Relaxed structures: W2Mo13

One point defect at a time was put into W2Mo13: Mo vacancy (site 5 of 7); Mo vacancy (site 6 of 7); W vacancy. The perfect cell has 30 atoms. Its lattice was held, and the atoms relaxed.

A neutral Mo vacancy (site 5 of 7) in W2Mo13 (P-1), 30-atom cell, relaxed in r2SCAN:
29
Lattice="0.0044 4.2668 -6.4386 4.2682 -6.9803 -0.003 -6.1785 -2.724 -6.437" pbc="T T T"
Mo -1.422 -6.223 -10.339
Mo -2.867 -3.878 -10.297
Mo -4.283 -1.553 -10.326
Mo -0.011 -4.266 -8.999
Mo -1.418 -1.932 -9.011
Mo -2.86 0.373 -9.021
W -0.963 -6.978 -7.727
Mo -2.392 -4.661 -7.737
Mo -3.815 -2.347 -7.721
Mo 1.415 -2.325 -7.726
W 0.007 0.009 -7.72
Mo -1.4 2.328 -7.721
Mo 0.473 -5.045 -6.438
Mo -0.965 -2.725 -6.431
Mo -2.366 -0.387 -6.448
Mo 2.848 -0.393 -6.437
Mo -0.484 -7.769 -5.15
W -1.927 -5.438 -5.166
Mo -3.33 -3.115 -5.15
Mo 1.904 -3.114 -5.152
Mo 0.48 -0.768 -5.151
W -0.93 1.551 -5.151
Mo 0.946 -5.826 -3.876
Mo -0.463 -3.484 -3.86
Mo -1.915 -1.178 -3.869
Mo -0.466 0.771 -2.582
Mo 2.372 -3.869 -2.546
Mo 0.95 -1.56 -2.546
Mo 4.265 -6.973 -0.008

A neutral Mo vacancy (site 5 of 7) in W2Mo13 (P-1), 30-atom cell, relaxed in PBEsol:
29
Lattice="0.0058 4.2432 -6.3952 4.2441 -6.941 -0.0034 -6.1357 -2.7044 -6.3892" pbc="T T T"
Mo -1.407 -6.183 -10.263
Mo -4.251 -1.541 -10.253
Mo -2.843 -3.853 -10.224
Mo -2.838 0.378 -8.959
Mo -0.009 -4.239 -8.937
Mo -1.404 -1.918 -8.947
W -0.953 -6.936 -7.672
Mo -2.375 -4.63 -7.679
Mo -3.785 -2.328 -7.669
Mo 1.412 -2.31 -7.673
W 0.013 0.013 -7.664
Mo -1.39 2.317 -7.669
Mo 0.475 -5.014 -6.394
Mo -0.955 -2.707 -6.385
Mo -2.348 -0.383 -6.402
Mo 2.831 -0.388 -6.394
Mo -0.476 -7.723 -5.113
W -1.91 -5.404 -5.126
Mo -3.308 -3.095 -5.115
Mo 1.897 -3.095 -5.116
Mo 0.48 -0.767 -5.111
W -0.919 1.543 -5.118
Mo 0.949 -5.792 -3.848
Mo -0.457 -3.465 -3.83
Mo -1.901 -1.171 -3.841
Mo -0.462 0.766 -2.563
Mo 2.361 -3.845 -2.532
Mo 0.946 -1.551 -2.529
Mo 0 0.003 -0.005

A neutral Mo vacancy (site 6 of 7) in W2Mo13 (P-1), 30-atom cell, relaxed in r2SCAN:
29
Lattice="0.0044 4.2668 -6.4386 4.2682 -6.9803 -0.003 -6.1785 -2.724 -6.437" pbc="T T T"
Mo -4.753 -0.776 -12.861
Mo -1.442 -6.218 -10.297
Mo -2.842 -3.877 -10.311
Mo -4.281 -1.558 -10.299
Mo 0.005 -4.264 -9.017
Mo -1.412 -1.941 -9.008
Mo -2.841 0.374 -9.015
Mo 1.418 -2.327 -7.751
W 0.004 -0.011 -7.756
W -0.945 -6.979 -7.72
Mo -2.389 -4.673 -7.734
Mo -3.799 -2.342 -7.742
Mo -1.429 2.329 -7.723
Mo -1.898 -9.691 -6.434
Mo 0.474 -5.047 -6.41
Mo -0.942 -2.721 -6.445
Mo -2.385 -0.382 -6.407
Mo 2.832 -0.397 -6.447
Mo -3.327 -3.103 -5.15
Mo 0.468 -0.768 -5.151
W -0.963 1.546 -5.161
Mo -0.484 -7.759 -5.15
W -1.883 -5.436 -5.145
Mo 1.891 -3.115 -5.149
Mo -0.483 -3.484 -3.869
Mo -1.901 -1.166 -3.859
Mo 2.367 -3.89 -2.583
Mo 0.952 -1.56 -2.577
Mo -0.496 0.773 -2.583

A neutral Mo vacancy (site 6 of 7) in W2Mo13 (P-1), 30-atom cell, relaxed in PBEsol:
29
Lattice="0.0058 4.2432 -6.3952 4.2441 -6.941 -0.0034 -6.1357 -2.7044 -6.3892" pbc="T T T"
Mo -4.72 -0.767 -12.771
Mo -1.426 -6.179 -10.224
Mo -2.819 -3.851 -10.237
Mo -4.249 -1.545 -10.226
Mo 0.01 -4.238 -8.951
Mo -2.817 0.375 -8.952
Mo -1.396 -1.929 -8.948
W -0.933 -6.939 -7.663
Mo -2.369 -4.643 -7.679
Mo -3.766 -2.325 -7.685
Mo 1.414 -2.312 -7.699
W 0.007 -0.01 -7.701
Mo -1.419 2.318 -7.67
Mo -1.88 -9.631 -6.386
Mo 0.477 -5.017 -6.365
Mo -0.931 -2.703 -6.4
Mo -2.366 -0.379 -6.364
Mo 2.817 -0.392 -6.405
Mo -0.472 -7.711 -5.109
W -1.868 -5.402 -5.108
Mo -3.302 -3.081 -5.112
Mo 1.883 -3.092 -5.117
Mo 0.466 -0.764 -5.116
W -0.959 1.539 -5.121
Mo -0.473 -3.466 -3.841
Mo -1.889 -1.154 -3.831
Mo 2.354 -3.868 -2.568
Mo 0.947 -1.551 -2.56
Mo -0.491 0.768 -2.563

A neutral W vacancy in W2Mo13 (P-1), 30-atom cell, relaxed in r2SCAN:
29
Lattice="0.0044 4.2668 -6.4386 4.2682 -6.9803 -0.003 -6.1785 -2.724 -6.437" pbc="T T T"
Mo -1.438 -6.204 -10.289
Mo -2.843 -3.867 -10.297
Mo -4.297 -1.567 -10.305
Mo -0.004 -4.268 -9.013
Mo -1.423 -1.94 -9.013
Mo -2.825 0.383 -9.008
W -0.958 -6.987 -7.725
Mo -2.391 -4.667 -7.722
Mo -3.792 -2.329 -7.733
Mo 1.422 -2.336 -7.723
Mo -1.422 2.333 -7.733
Mo 2.828 -0.388 -6.451
Mo 0.479 -5.053 -6.438
Mo -0.945 -2.71 -6.44
Mo -2.362 -0.389 -6.433
Mo 1.424 1.934 -6.439
Mo -0.478 -7.77 -5.165
Mo -3.338 -3.122 -5.156
Mo 0.47 -0.775 -5.175
W -0.944 1.539 -5.185
W -1.891 -5.429 -5.148
Mo 1.888 -3.099 -5.147
Mo -1.89 -1.166 -3.871
Mo 0.936 -5.808 -3.829
Mo -0.477 -3.493 -3.838
Mo 2.358 -3.884 -2.587
Mo 0.941 -1.566 -2.574
Mo -0.48 0.781 -2.576
Mo 0.001 -0.006 -0.002

A neutral W vacancy in W2Mo13 (P-1), 30-atom cell, relaxed in PBEsol:
29
Lattice="0.0058 4.2432 -6.3952 4.2441 -6.941 -0.0034 -6.1357 -2.7044 -6.3892" pbc="T T T"
Mo -1.425 -6.165 -10.217
Mo -2.82 -3.841 -10.224
Mo -4.264 -1.552 -10.233
Mo 0.003 -4.24 -8.95
Mo -1.407 -1.924 -8.946
Mo -2.804 0.385 -8.945
W -0.946 -6.944 -7.671
Mo -2.371 -4.637 -7.667
Mo -3.764 -2.312 -7.678
Mo 1.415 -2.317 -7.67
Mo -1.409 2.318 -7.68
Mo 0.483 -5.022 -6.392
Mo -0.936 -2.694 -6.391
Mo -2.341 -0.386 -6.392
Mo 2.813 -0.387 -6.407
Mo 1.416 1.922 -6.4
Mo 0.006 4.236 -6.398
Mo -0.466 -7.723 -5.126
W -1.876 -5.397 -5.108
Mo -3.314 -3.101 -5.118
Mo 1.879 -3.08 -5.112
Mo 0.471 -0.769 -5.14
W -0.937 1.531 -5.147
Mo 0.936 -5.773 -3.804
Mo -0.47 -3.472 -3.809
Mo -1.876 -1.158 -3.842
Mo 2.342 -3.86 -2.566
Mo 0.938 -1.555 -2.56
Mo -0.479 0.776 -2.559
